Relaxed point defects in PtGeS (Pca21)

Each is one defect in a periodic cell, named by the atoms that it adds and removes. Nearby atoms may have rearranged, and its site needn't be the most stable one. Unless it was free, the lattice is the bulk crystal's, which may come from another functional.

Pt in place of one S atom (Ge16Pt17S15, charge +4), loosely relaxed in r2SCAN:
48
Lattice="-5.8959 -5.9359 5.868 5.8959 -5.9359 5.868 -5.8959 5.9359 5.868" pbc="T T T"
Ge -2.302 -0.778 2.322
Pt -0.034 -1.512 2.932
Ge 2.355 -5.148 5.201
Ge -0.59 -0.745 5.19
Ge -3.585 0.822 5.193
Pt 0.062 -4.435 5.85
Pt -2.858 -1.408 5.784
Pt -5.852 1.45 5.887
S 3.665 -3.755 6.524
S -2.465 -3.732 6.45
S 0.69 -2.161 6.51
S -2.268 2.2 6.532
S -5.211 3.75 6.522
Pt -4.563 -3.004 7.304
Ge 0.7 -5.15 8.116
Ge -2.212 -0.738 8.065
Ge -2.281 -6.772 8.168
Ge -8.189 -0.773 8.17
Ge -5.231 0.801 8.179
Ge -5.214 -5.199 8.323
Pt 0.002 -7.436 8.841
Pt 2.941 -4.443 8.795
Pt 0.008 -1.508 8.751
Pt -2.967 1.493 8.785
Pt -2.913 -4.528 8.897
Pt -5.974 -1.393 8.894
S -0.663 -3.803 9.427
S -3.611 -2.105 9.375
S -3.641 -8.131 9.477
S 2.252 -8.1 9.466
S -6.612 -3.728 9.464
S -6.592 2.201 9.467
Ge -0.738 -6.633 10.996
Ge -0.681 -0.923 11.011
Ge -9.549 0.726 10.956
Ge -3.58 -5.149 11.148
Ge -6.602 -0.739 11.19
Pt -0.024 -10.44 11.566
Pt -5.86 -4.437 11.742
Pt -8.846 -1.488 11.749
Pt -2.885 -7.43 11.762
Pt -2.928 -1.47 11.773
S -2.245 -3.741 12.399
S -5.218 -2.152 12.401
Ge -5.207 -5.185 13.969
Pt -2.972 -4.452 14.637
S -3.63 -8.124 15.319
S -6.59 -3.858 15.292

Pt in place of one S atom (Ge16Pt17S15, charge +6), loosely relaxed in r2SCAN:
48
Lattice="-5.8959 -5.9359 5.868 5.8959 -5.9359 5.868 -5.8959 5.9359 5.868" pbc="T T T"
Ge -2.251 -0.77 2.343
Pt -0.005 -1.522 2.922
Ge 2.329 -5.182 5.172
Ge -0.56 -0.738 5.188
Ge -3.59 0.843 5.184
Pt -2.842 -1.401 5.728
Pt 0.055 -4.418 5.84
Pt -5.844 1.457 5.882
S -2.401 -3.759 6.422
S 3.613 -3.79 6.52
S 0.696 -2.151 6.522
S -2.257 2.202 6.545
S -5.195 3.738 6.541
Pt -4.432 -2.974 7.241
Ge -2.22 -0.714 8.044
Ge 0.695 -5.138 8.102
Ge -2.272 -6.792 8.168
Ge -5.25 0.788 8.191
Ge -5.193 -5.178 8.308
Pt 0.019 -7.447 8.835
Pt 2.944 -4.434 8.778
Pt -0.011 -1.511 8.765
Pt -2.981 1.508 8.782
Pt -2.885 -4.547 8.914
Pt -6.006 -1.427 8.886
S -3.666 -2.124 9.289
S 2.276 -8.099 9.436
S -0.659 -3.809 9.445
S -3.642 -8.132 9.492
S -6.608 -3.732 9.476
S -6.593 2.201 9.479
Ge -0.741 -6.643 10.992
Ge -0.694 -0.942 11.03
Ge -9.582 0.732 10.974
Ge -3.574 -5.149 11.164
Ge -6.61 -0.73 11.185
Pt -0.084 -10.425 11.644
Pt -5.864 -4.42 11.745
Pt -2.886 -7.451 11.765
Pt -8.855 -1.495 11.757
Pt -2.947 -1.485 11.795
S -2.232 -3.75 12.426
S -5.213 -2.147 12.388
Ge -2.322 -6.711 14.044
Ge -5.224 -5.167 13.99
Pt -2.98 -4.435 14.647
S -3.665 -8.116 15.331
S -6.599 -3.814 15.32

Pt in place of one S atom (Ge16Pt17S15, charge +1, atomic moments summing to 0.8 μB), loosely relaxed in r2SCAN:
48
Lattice="-5.8959 -5.9359 5.868 5.8959 -5.9359 5.868 -5.8959 5.9359 5.868" pbc="T T T"
Ge -2.267 -0.805 2.285
Pt 0.001 -1.503 2.933
Pt -2.946 1.463 2.943
S -3.601 -2.185 3.611
Ge -3.618 -5.176 5.215
Ge 2.303 -5.167 5.223
Ge -0.576 -0.765 5.194
Ge -3.566 0.784 5.221
Pt -2.82 -1.46 5.844
Pt 0.033 -4.464 5.889
Pt -5.837 1.444 5.903
S -2.273 -3.785 6.527
S 3.649 -3.783 6.539
S 0.7 -2.154 6.524
Pt -5.219 -2.125 6.535
S -2.239 2.164 6.54
S -5.188 3.731 6.552
Ge -5.222 -5.157 8.129
Ge 0.693 -5.162 8.145
Ge -2.253 -0.798 8.141
Ge -2.271 -6.737 8.161
Ge -8.179 -0.801 8.18
Ge -5.215 0.763 8.196
Pt 0.002 -7.431 8.802
Pt -2.956 -4.472 8.809
Pt 0 -1.518 8.8
Pt -8.86 1.463 8.821
Pt -2.953 1.464 8.819
Pt -5.951 -1.468 8.907
S -3.613 -8.123 9.472
S -6.562 -3.786 9.475
S -0.664 -3.809 9.465
S -9.515 -2.2 9.473
S -3.603 -2.186 9.455
S -6.57 2.167 9.473
Ge -0.697 -6.755 11.039
Ge -3.584 -5.154 11.087
Ge -0.664 -0.882 11.051
Ge -6.569 -0.773 11.154
Pt -0.004 -10.477 11.707
Pt -2.924 -7.43 11.76
Pt -5.844 -4.458 11.752
Pt -8.817 -1.502 11.767
Pt -2.911 -1.505 11.75
S -2.241 -3.783 12.404
S -5.202 -2.165 12.411
Ge -5.212 -5.178 14.017
S -6.571 -3.814 15.332

Pt in place of one S atom (Ge16Pt17S15, charge +5, atomic moments summing to 0.8 μB), loosely relaxed in r2SCAN:
48
Lattice="-5.8959 -5.9359 5.868 5.8959 -5.9359 5.868 -5.8959 5.9359 5.868" pbc="T T T"
Ge -2.28 -0.772 2.334
Pt -0.019 -1.514 2.924
Ge 2.341 -5.166 5.187
Ge -0.571 -0.74 5.186
Ge -3.59 0.83 5.189
Pt 0.055 -4.424 5.844
Pt -2.848 -1.406 5.751
Pt -5.848 1.455 5.884
S -2.413 -3.748 6.422
S 3.641 -3.773 6.525
S 0.694 -2.154 6.517
S -2.261 2.195 6.538
S -5.201 3.741 6.534
Pt -4.48 -2.977 7.262
Ge 0.695 -5.145 8.11
Ge -2.218 -0.724 8.054
Ge -2.279 -6.781 8.167
Ge -8.205 -0.776 8.173
Ge -5.245 0.791 8.183
Ge -5.208 -5.185 8.315
Pt 0.01 -7.442 8.834
Pt 2.94 -4.437 8.787
Pt -0.003 -1.514 8.761
Pt -2.976 1.503 8.783
Pt -2.902 -4.538 8.903
Pt -5.991 -1.418 8.894
S -3.642 -2.112 9.338
S 2.264 -8.1 9.449
S -0.664 -3.806 9.437
S -3.645 -8.129 9.487
S -6.613 -3.729 9.473
S -6.594 2.202 9.472
Ge -0.736 -6.637 10.993
Ge -0.685 -0.935 11.025
Ge -9.566 0.728 10.968
Ge -3.576 -5.149 11.159
Ge -6.608 -0.734 11.188
Pt -0.057 -10.433 11.613
Pt -5.862 -4.426 11.743
Pt -2.886 -7.443 11.761
Pt -8.849 -1.495 11.753
Pt -2.937 -1.478 11.784
S -2.237 -3.746 12.412
S -5.216 -2.149 12.396
Ge -5.219 -5.177 13.982
Pt -2.978 -4.444 14.642
S -3.649 -8.123 15.328
S -6.592 -3.83 15.307

Ge in place of one Pt atom (Ge17Pt15S16, charge +2), loosely relaxed in r2SCAN:
48
Lattice="-5.8959 -5.9359 5.868 5.8959 -5.9359 5.868 -5.8959 5.9359 5.868" pbc="T T T"
Ge -2.304 -0.79 2.297
Pt -0.044 -1.483 2.965
Ge -3.495 -5.146 5.13
Ge 2.298 -5.144 5.196
Ge -0.671 -0.76 5.218
Ge -3.603 0.789 5.202
Pt -2.917 -1.476 5.85
Pt 0.038 -4.449 5.859
Pt -5.866 1.461 5.86
Ge -5.742 -4.321 5.975
S -2.256 -3.764 6.497
S 3.628 -3.73 6.516
S 0.683 -2.151 6.506
S -5.204 -2.125 6.534
S -2.277 2.182 6.526
S -5.197 3.794 6.545
Ge -2.293 -6.715 8.137
Ge 0.677 -5.158 8.111
Ge -2.282 -0.779 8.108
Ge -5.226 0.785 8.142
Ge -5.269 -5.161 8.304
Pt 0.002 -1.483 8.744
Pt -0.031 -7.41 8.796
Pt -2.984 -4.455 8.795
Pt 2.921 -4.456 8.791
Pt -5.92 -1.475 8.801
Pt -2.964 1.475 8.798
S -3.635 -8.104 9.449
S -0.7 -3.79 9.417
S -3.626 -2.162 9.438
S -6.571 2.166 9.434
S 2.257 -8.114 9.451
S -6.605 -3.733 9.493
Ge -0.689 -6.719 11.038
Ge -0.751 -1.169 10.972
Ge -3.627 -5.143 11.073
Ge -6.546 -0.765 11.066
Pt -2.927 -7.407 11.722
Pt -8.812 -1.461 11.723
Pt -2.957 -1.497 11.747
Pt -5.886 -4.439 11.756
S -2.277 -3.776 12.373
S -5.22 -2.152 12.389
Ge -2.275 -6.715 13.995
Ge -5.217 -5.13 14.004
Pt -2.947 -4.447 14.631
S -3.615 -8.106 15.302
S -6.605 -3.772 15.326

Ge in place of one Pt atom (Ge17Pt15S16, charge +4), loosely relaxed in r2SCAN:
48
Lattice="-5.8959 -5.9359 5.868 5.8959 -5.9359 5.868 -5.8959 5.9359 5.868" pbc="T T T"
Pt -0.045 -1.498 2.946
Ge 2.26 -5.179 5.162
Ge -0.68 -0.781 5.225
Ge -3.615 0.789 5.197
Pt -2.935 -1.478 5.841
Pt 0.018 -4.461 5.855
Pt -5.867 1.486 5.864
S -2.268 -3.723 6.542
S 3.556 -3.719 6.506
S 0.672 -2.17 6.508
S -5.242 -2.125 6.502
S -2.259 2.171 6.508
S -5.193 3.783 6.542
Ge 0.673 -5.156 8.116
Ge -2.29 -0.774 8.107
Ge -5.233 0.788 8.13
Ge -2.274 -6.731 8.15
Ge 3.581 -6.727 8.157
Ge -5.167 -5.215 8.54
Pt -0.006 -1.49 8.744
Pt -0.018 -7.403 8.793
Pt 2.922 -4.458 8.792
Pt -2.948 -4.438 8.802
Pt -5.91 -1.478 8.79
Pt -2.976 1.482 8.789
S -0.687 -3.78 9.426
S -6.614 -3.734 9.447
S -3.618 -2.158 9.439
S -6.573 2.187 9.433
S -3.634 -8.105 9.452
S 2.253 -8.105 9.451
Ge -0.689 -6.679 11.033
Ge -0.731 -1.118 10.982
Ge -9.129 0.713 11.012
Ge -3.586 -5.136 11.116
Ge -6.507 -0.805 11.065
Ge -0.177 -10.146 11.682
Pt -2.929 -7.396 11.722
Pt -5.871 -4.451 11.73
Pt -8.808 -1.506 11.737
Pt -2.949 -1.5 11.747
S -2.266 -3.763 12.409
S -5.203 -2.169 12.393
Ge -2.276 -6.718 13.996
Ge -5.213 -5.163 13.994
Pt -2.96 -4.433 14.655
S -3.618 -8.114 15.301
S -6.606 -3.733 15.281

Ge in place of one Pt atom (Ge17Pt15S16, charge +3, atomic moments summing to 0.7 μB), loosely relaxed in r2SCAN:
48
Lattice="-5.8959 -5.9359 5.868 5.8959 -5.9359 5.868 -5.8959 5.9359 5.868" pbc="T T T"
Pt -0.042 -1.503 2.951
Ge -3.421 -5.162 5.177
Ge 2.266 -5.167 5.173
Ge -0.679 -0.801 5.238
Ge -3.613 0.782 5.198
Pt 0.028 -4.449 5.859
Pt -2.935 -1.486 5.853
Pt -5.867 1.483 5.859
S -2.249 -3.741 6.537
S 3.605 -3.739 6.492
S -5.226 -2.171 6.515
S 0.689 -2.174 6.519
S -2.268 2.178 6.498
S -5.218 3.79 6.521
Ge -2.27 -6.723 8.134
Ge 3.581 -6.731 8.145
Ge 0.67 -5.154 8.117
Ge -8.176 -0.78 8.137
Ge -2.289 -0.781 8.118
Ge -5.238 0.786 8.127
Ge -5.155 -5.22 8.646
Pt -0.013 -7.405 8.783
Pt 2.923 -4.461 8.79
Pt -2.939 -4.44 8.816
Pt -5.915 -1.477 8.792
Pt -0.015 -1.485 8.771
Pt -2.98 1.476 8.783
S -3.622 -8.107 9.444
S 2.259 -8.108 9.45
S -0.674 -3.775 9.43
S -6.624 -3.72 9.448
S -3.62 -2.157 9.446
S -6.579 2.181 9.434
Ge -0.665 -6.707 11.045
Ge -0.737 -0.955 11.023
Ge -3.568 -5.146 11.136
Ge -6.541 -0.777 11.065
Ge -0.085 -10.272 11.532
Pt -2.916 -7.411 11.727
Pt -5.872 -4.462 11.721
Pt -8.818 -1.476 11.728
Pt -2.96 -1.494 11.739
S -2.258 -3.75 12.398
S -5.221 -2.169 12.378
Ge -5.205 -5.174 13.983
Pt -2.959 -4.44 14.651
S -6.602 -3.735 15.234
S -3.622 -8.107 15.309

Ge in place of one Pt atom (Ge17Pt15S16, charge +1, atomic moments summing to 0.7 μB), loosely relaxed in r2SCAN:
48
Lattice="-5.8959 -5.9359 5.868 5.8959 -5.9359 5.868 -5.8959 5.9359 5.868" pbc="T T T"
Pt -0.041 -1.486 2.96
Ge -3.495 -5.139 5.139
Ge 2.297 -5.144 5.204
Ge -0.666 -0.771 5.219
Ge -3.605 0.786 5.201
Ge -5.768 -4.482 5.936
Pt 0.038 -4.451 5.859
Pt -2.919 -1.478 5.855
Pt -5.869 1.468 5.857
S -2.247 -3.765 6.505
S 3.614 -3.733 6.517
S -5.214 -2.165 6.523
S 0.683 -2.162 6.511
S -2.28 2.176 6.525
S -5.218 3.79 6.521
Ge -2.292 -6.714 8.133
Ge 0.667 -5.153 8.118
Ge -2.286 -0.784 8.122
Ge -5.227 0.779 8.133
Ge 3.596 -6.722 8.153
Ge -5.252 -5.164 8.289
Pt -0.029 -7.41 8.788
Pt -2.976 -4.454 8.805
Pt 2.919 -4.455 8.792
Pt -5.921 -1.482 8.793
Pt -0.018 -1.483 8.773
Pt -2.967 1.476 8.799
S -3.633 -8.102 9.446
S 2.262 -8.111 9.448
S -0.686 -3.777 9.424
S -3.626 -2.163 9.447
S -6.567 2.163 9.431
S -6.6 -3.744 9.489
Ge -0.679 -6.729 11.047
Ge -0.722 -0.924 11.02
Ge -3.621 -5.145 11.08
Ge -6.546 -0.771 11.064
Pt -2.933 -7.409 11.723
Pt -8.81 -1.464 11.721
Pt -2.949 -1.487 11.741
Pt -5.884 -4.447 11.756
S -2.272 -3.764 12.367
S -5.222 -2.163 12.385
Ge -2.28 -6.717 13.995
Ge -5.225 -5.14 14.013
Pt -2.943 -4.449 14.632
S -3.624 -8.1 15.308
S -6.599 -3.75 15.307

Ge in place of one S atom (Ge17Pt16S15, charge -2), loosely relaxed in r2SCAN:
48
Lattice="-5.8959 -5.9359 5.868 5.8959 -5.9359 5.868 -5.8959 5.9359 5.868" pbc="T T T"
Ge -2.26 -0.806 2.284
Pt 0.017 -1.474 2.925
Pt -2.961 1.454 2.957
S -3.598 -2.179 3.614
Ge 2.298 -5.18 5.235
Ge -3.603 -5.148 5.234
Ge -0.619 -0.798 5.199
Ge -3.603 0.74 5.238
Pt -5.857 -4.482 5.876
Pt 0.047 -4.472 5.905
Pt -2.88 -1.503 5.882
Pt -5.864 1.47 5.861
S -2.233 -3.764 6.532
S 3.66 -3.785 6.518
S 0.709 -2.184 6.521
S -2.262 2.157 6.532
S -5.212 3.737 6.512
Ge -5.147 -2.214 6.573
Ge -5.222 -5.138 8.133
Ge -8.148 -0.817 8.147
Ge -2.295 -0.811 8.146
Ge -5.228 0.734 8.126
Ge -2.273 -6.723 8.161
Ge 0.669 -5.167 8.162
Pt -0.03 -7.411 8.807
Pt -2.959 -4.47 8.821
Pt -5.905 -1.499 8.837
Pt -0.03 -1.499 8.812
Pt -8.845 1.449 8.819
Pt -2.968 1.449 8.818
S -3.609 -8.113 9.46
S -6.561 -3.775 9.467
S -0.669 -3.773 9.464
S -3.63 -2.186 9.484
S -6.542 2.15 9.456
Ge -0.64 -6.75 11.098
Ge -3.594 -5.165 11.089
Ge -6.545 -0.791 11.114
Ge -0.66 -0.809 11.085
Pt -2.923 -7.408 11.736
Pt -5.839 -4.475 11.747
Pt -8.813 -1.47 11.774
Pt -2.918 -1.51 11.753
S -2.249 -3.789 12.4
S -5.203 -2.193 12.421
Ge -5.222 -5.174 14.023
S -3.619 -8.112 15.335
S -6.556 -3.774 15.338

Ge in place of one S atom (Ge17Pt16S15, charge -1, atomic moments summing to 0.7 μB), loosely relaxed in r2SCAN:
48
Lattice="-5.8959 -5.9359 5.868 5.8959 -5.9359 5.868 -5.8959 5.9359 5.868" pbc="T T T"
Ge -2.262 -0.806 2.293
Pt 0.011 -1.482 2.927
Pt -2.96 1.454 2.956
S -3.604 -2.178 3.624
Ge -3.613 -5.154 5.23
Ge 2.305 -5.176 5.23
Ge -0.606 -0.798 5.201
Ge -3.601 0.759 5.234
Pt -5.871 -4.485 5.88
Pt 0.044 -4.47 5.884
Pt -2.881 -1.488 5.896
Pt -5.864 1.472 5.863
S -2.253 -3.762 6.533
S 3.654 -3.79 6.527
Ge -5.162 -2.225 6.548
S 0.714 -2.183 6.517
S -2.256 2.154 6.537
S -5.206 3.744 6.518
Ge -5.228 -5.141 8.14
Ge -5.218 0.747 8.13
Ge -2.282 -6.727 8.159
Ge 0.672 -5.163 8.152
Ge -8.147 -0.811 8.156
Ge -2.28 -0.802 8.159
Pt -0.028 -7.416 8.787
Pt -2.962 -4.471 8.819
Pt -0.021 -1.509 8.81
Pt -8.854 1.453 8.819
Pt -2.958 1.455 8.82
Pt -5.893 -1.499 8.852
S -6.553 2.147 9.449
S -3.61 -8.115 9.459
S -6.565 -3.773 9.483
S -0.667 -3.779 9.46
S -3.615 -2.189 9.482
Ge -0.627 -6.737 11.071
Ge -3.588 -5.169 11.093
Ge -6.567 -0.786 11.144
Ge -0.655 -0.817 11.075
Pt -2.911 -7.419 11.741
Pt -5.844 -4.474 11.753
Pt -8.822 -1.484 11.761
Pt -2.913 -1.509 11.758
S -2.251 -3.784 12.399
S -5.2 -2.194 12.405
Ge -5.225 -5.177 14.028
S -3.617 -8.121 15.329
S -6.556 -3.774 15.339

S in place of one Pt atom (Ge16Pt15S17, charge +4), loosely relaxed in r2SCAN:
48
Lattice="-5.8959 -5.9359 5.868 5.8959 -5.9359 5.868 -5.8959 5.9359 5.868" pbc="T T T"
Pt -0.05 -1.474 2.944
Ge -3.132 -5.192 5.137
Ge -0.684 -0.792 5.228
Ge -3.646 0.827 5.221
Pt -0.009 -4.441 5.879
Pt -2.948 -1.425 5.864
S 3.616 -3.781 6.411
S 0.701 -2.179 6.513
S -2.276 2.209 6.504
S -5.235 3.872 6.515
S -2.281 -3.678 6.571
S -5.167 -2.04 6.593
Ge 3.57 -6.734 8.15
Ge 0.666 -5.157 8.129
Ge -8.154 -0.776 8.127
Ge -2.303 -0.762 8.117
Ge -5.265 0.828 8.098
Ge -2.269 -6.717 8.169
Ge -5.166 -5.193 8.67
Pt -0.014 -7.416 8.832
Pt 2.934 -4.462 8.8
Pt -2.948 -4.431 8.825
Pt -0.02 -1.493 8.75
Pt -5.897 -1.419 8.803
Pt -3.007 1.492 8.777
S -3.644 -8.095 9.442
S -0.684 -3.765 9.423
S -6.624 -3.687 9.448
S -6.579 2.219 9.434
S 2.248 -8.094 9.48
S -3.631 -2.151 9.452
Ge -0.816 -0.991 10.954
Ge -3.722 0.717 10.998
Ge -0.608 -6.681 11.11
Ge -3.571 -5.153 11.135
Ge -6.518 -0.802 11.079
S -0.472 -10.454 11.366
Pt -2.888 -7.415 11.721
Pt -5.865 -4.453 11.726
Pt -0.002 -4.384 11.708
Pt -2.998 -1.511 11.743
Pt -8.828 -1.469 11.753
S -2.276 -3.749 12.406
S -5.232 -2.177 12.426
Ge -5.177 -5.209 13.964
Pt -2.951 -4.418 14.651
S -6.659 -3.759 15.217
S -3.62 -8.096 15.298

S in place of one Pt atom (Ge16Pt15S17, charge +5, atomic moments summing to 0.8 μB), loosely relaxed in r2SCAN:
48
Lattice="-5.8959 -5.9359 5.868 5.8959 -5.9359 5.868 -5.8959 5.9359 5.868" pbc="T T T"
Pt -0.048 -1.488 2.941
Ge -0.673 -0.782 5.23
Ge -3.635 0.823 5.211
Pt -2.942 -1.45 5.848
Pt -0.007 -4.444 5.872
S 3.596 -3.759 6.424
S 0.689 -2.18 6.516
S -2.27 2.199 6.507
S -5.227 3.852 6.529
S -2.28 -3.694 6.573
S -5.169 -1.941 6.584
Ge 3.573 -6.731 8.149
Ge 0.67 -5.155 8.122
Ge -8.164 -0.776 8.132
Ge -2.294 -0.768 8.115
Ge -5.264 0.823 8.125
Ge -2.275 -6.72 8.158
Ge -5.158 -5.203 8.671
Pt -0.015 -7.416 8.809
Pt 2.935 -4.46 8.792
Pt -2.942 -4.431 8.825
Pt -5.905 -1.452 8.804
Pt -0.013 -1.499 8.751
Pt -3.003 1.487 8.777
S -3.643 -8.1 9.443
S -0.681 -3.774 9.434
S -6.589 2.214 9.444
S 2.248 -8.1 9.465
S -6.63 -3.709 9.456
S -3.625 -2.154 9.453
Ge -0.798 -1.001 10.958
Ge -9.031 0.735 11.001
Ge -3.716 0.718 10.998
Ge -0.66 -6.684 11.052
Ge -3.575 -5.138 11.137
Ge -6.517 -0.801 11.081
S -0.463 -10.367 11.4
Pt -2.907 -7.407 11.721
Pt -5.871 -4.449 11.734
Pt 0.009 -4.392 11.723
Pt -8.834 -1.484 11.747
Pt -2.987 -1.505 11.745
S -2.269 -3.744 12.409
S -5.225 -2.177 12.414
Ge -5.175 -5.21 13.97
Pt -2.953 -4.418 14.649
S -6.664 -3.76 15.225
S -3.621 -8.103 15.3

S in place of one Pt atom (Ge16Pt15S17, charge +3, atomic moments summing to 0.8 μB), loosely relaxed in r2SCAN:
48
Lattice="-5.8959 -5.9359 5.868 5.8959 -5.9359 5.868 -5.8959 5.9359 5.868" pbc="T T T"
Pt -0.063 -1.472 2.939
Ge 2.24 -5.108 5.235
Ge -0.7 -0.764 5.221
Ge -3.628 0.823 5.224
Pt -0.037 -4.436 5.868
Pt -2.957 -1.447 5.865
Pt -5.89 1.521 5.869
S -2.338 -3.746 6.505
S 3.492 -3.714 6.542
S 0.645 -2.161 6.483
S -2.257 2.209 6.536
S -5.221 3.822 6.52
S -5.182 -2.034 6.59
Ge 3.562 -6.693 8.142
Ge 0.631 -5.151 8.113
Ge -2.305 -0.771 8.126
Ge -5.239 0.831 8.138
Ge -2.27 -6.719 8.152
Ge -5.191 -5.178 8.65
Pt -0.027 -1.514 8.728
Pt -0.008 -7.421 8.829
Pt -2.964 -4.427 8.802
Pt 2.874 -4.436 8.797
Pt -5.912 -1.43 8.806
Pt -2.964 1.491 8.828
S -0.708 -3.784 9.429
S -6.653 -3.675 9.442
S -6.593 2.209 9.436
S -3.627 -8.094 9.456
S 2.258 -8.094 9.46
S -3.636 -2.135 9.461
Ge -0.74 -0.972 10.958
Ge -9.325 0.743 10.958
Ge -0.657 -6.714 11.097
Ge -3.569 -5.137 11.114
Ge -6.55 -0.767 11.087
S 0.121 -10.644 11.313
Pt -2.948 -7.404 11.739
Pt -5.874 -4.433 11.701
Pt -8.826 -1.472 11.742
Pt -2.965 -1.452 11.74
S -2.275 -3.727 12.383
S -5.21 -2.157 12.399
Ge -5.182 -5.21 13.914
Ge -2.278 -6.714 13.993
Pt -2.951 -4.432 14.61
S -3.641 -8.094 15.306
S -6.562 -3.825 15.312

S in place of one Ge atom (Ge15Pt16S17, charge +2), loosely relaxed in r2SCAN:
48
Lattice="-5.8959 -5.9359 5.868 5.8959 -5.9359 5.868 -5.8959 5.9359 5.868" pbc="T T T"
Pt -0.009 -1.436 2.919
Ge -3.577 -5.154 5.184
Ge 2.286 -5.148 5.216
Ge -0.672 -0.79 5.233
Ge -3.614 0.79 5.212
Pt -5.866 -4.481 5.906
Pt 0.029 -4.44 5.863
Pt -2.928 -1.474 5.862
S -2.275 -3.755 6.499
S 3.617 -3.75 6.522
S 0.685 -2.17 6.518
S -5.205 -2.145 6.524
S -2.256 2.177 6.516
S -5.21 3.776 6.489
Ge -2.264 -6.756 8.129
Ge 3.573 -6.73 8.131
Ge 0.649 -5.167 8.126
Ge -2.299 -0.783 8.131
Ge -5.218 0.819 8.128
S -5.26 -5.132 8.157
Pt -0.01 -7.422 8.823
Pt -3.021 -4.473 8.788
Pt 2.927 -4.457 8.799
Pt -5.909 -1.467 8.793
Pt -0.042 -1.49 8.778
Pt -2.954 1.474 8.816
S -6.528 -3.808 9.404
S -0.781 -3.806 9.417
S -6.557 2.264 9.426
S -3.607 -8.1 9.454
S 2.266 -8.104 9.46
S -3.635 -2.147 9.459
Ge -0.678 -0.817 11.049
Ge -0.658 -6.719 11.081
Ge -3.596 -5.153 11.112
Ge -6.552 -0.773 11.071
Pt -2.916 -7.41 11.735
Pt -5.867 -4.454 11.72
Pt 0.012 -4.456 11.723
Pt -8.814 -1.476 11.723
Pt -2.932 -1.478 11.733
S -2.266 -3.75 12.381
S -5.218 -2.172 12.385
Ge -2.283 -6.715 14.005
Ge -5.225 -5.17 14.003
Pt -2.975 -4.442 14.652
S -3.622 -8.115 15.315
S -6.539 -3.814 15.412

S in place of one Ge atom (Ge15Pt16S17, charge -2), relaxed in r2SCAN:
48
Lattice="-5.8959 -5.9359 5.868 5.8959 -5.9359 5.868 -5.8959 5.9359 5.868" pbc="T T T"
Ge -2.269 -0.764 2.281
Pt -0.022 -1.485 2.938
Ge -3.595 -5.158 5.195
Ge 2.303 -5.144 5.221
Ge -0.664 -0.756 5.186
Ge -3.602 0.793 5.219
Pt -5.841 -4.459 5.856
Pt 0.037 -4.468 5.866
Pt -2.917 -1.464 5.862
Pt -5.868 1.466 5.86
S -2.252 -3.753 6.492
S 3.653 -3.766 6.548
S -5.209 -2.176 6.519
S 0.682 -2.15 6.51
S -2.269 2.177 6.548
S -5.201 3.722 6.494
S -4.967 -5.382 7.918
Ge -2.288 -6.721 8.131
Ge 0.665 -5.153 8.141
Ge -5.253 0.792 8.144
Ge -2.31 -0.787 8.156
Pt -0.031 -7.408 8.803
Pt -2.943 -4.459 8.794
Pt 2.917 -4.456 8.819
Pt -0.042 -1.467 8.799
Pt -5.944 -1.45 8.799
Pt -2.997 1.475 8.799
S -3.625 -8.103 9.45
S 2.257 -8.103 9.449
S -0.706 -3.757 9.438
S -3.67 -2.178 9.457
S -6.602 2.2 9.456
S -6.713 -3.637 9.584
Ge -0.658 -6.725 11.08
Ge -3.627 -5.151 11.056
Ge -6.555 -0.789 11.066
Ge -0.644 -0.788 11.075
Pt -2.923 -7.405 11.739
Pt -5.876 -4.451 11.739
Pt -8.803 -1.47 11.726
Pt -2.912 -1.465 11.739
S -2.268 -3.764 12.369
S -5.21 -2.163 12.385
Ge -2.309 -6.723 14.016
Ge -5.254 -5.143 14.008
Pt -2.983 -4.458 14.661
S -3.673 -8.11 15.328
S -6.604 -3.749 15.331

S in place of one Ge atom (Ge15Pt16S17, charge +1, atomic moments summing to 0.8 μB), loosely relaxed in r2SCAN:
48
Lattice="-5.8959 -5.9359 5.868 5.8959 -5.9359 5.868 -5.8959 5.9359 5.868" pbc="T T T"
Pt -0.017 -1.44 2.921
Ge 2.289 -5.153 5.209
Ge -3.588 -5.149 5.194
Ge -0.667 -0.79 5.228
Ge -3.611 0.788 5.207
Pt -5.874 -4.481 5.893
Pt 0.03 -4.453 5.866
Pt -2.924 -1.474 5.863
Pt -5.873 1.476 5.86
S -2.27 -3.757 6.508
S 3.621 -3.76 6.518
S -5.203 -2.152 6.516
S 0.69 -2.173 6.514
S -2.261 2.174 6.516
S -5.208 3.773 6.493
Ge -2.275 -6.742 8.139
Ge 3.578 -6.73 8.13
Ge 0.65 -5.157 8.135
Ge -2.294 -0.786 8.136
Ge -5.229 0.809 8.134
S -5.265 -5.126 8.157
Pt -0.016 -7.416 8.811
Pt -3.004 -4.47 8.794
Pt 2.925 -4.46 8.795
Pt -5.914 -1.473 8.792
Pt -0.03 -1.485 8.781
Pt -2.967 1.472 8.802
S -6.553 -3.799 9.42
S -0.737 -3.776 9.437
S -6.566 2.238 9.441
S -3.615 -8.104 9.451
S 2.261 -8.106 9.457
S -3.635 -2.161 9.455
Ge -0.657 -6.718 11.075
Ge -3.594 -5.157 11.098
Ge -6.552 -0.779 11.07
Ge -0.669 -0.807 11.051
Pt -2.914 -7.411 11.738
Pt -5.863 -4.462 11.729
Pt -8.811 -1.471 11.727
Pt -2.926 -1.48 11.728
S -2.262 -3.753 12.38
S -5.213 -2.175 12.38
Ge -2.285 -6.714 14.008
Ge -5.229 -5.159 14.01
Pt -2.973 -4.443 14.659
S -3.625 -8.112 15.316
S -6.566 -3.78 15.375
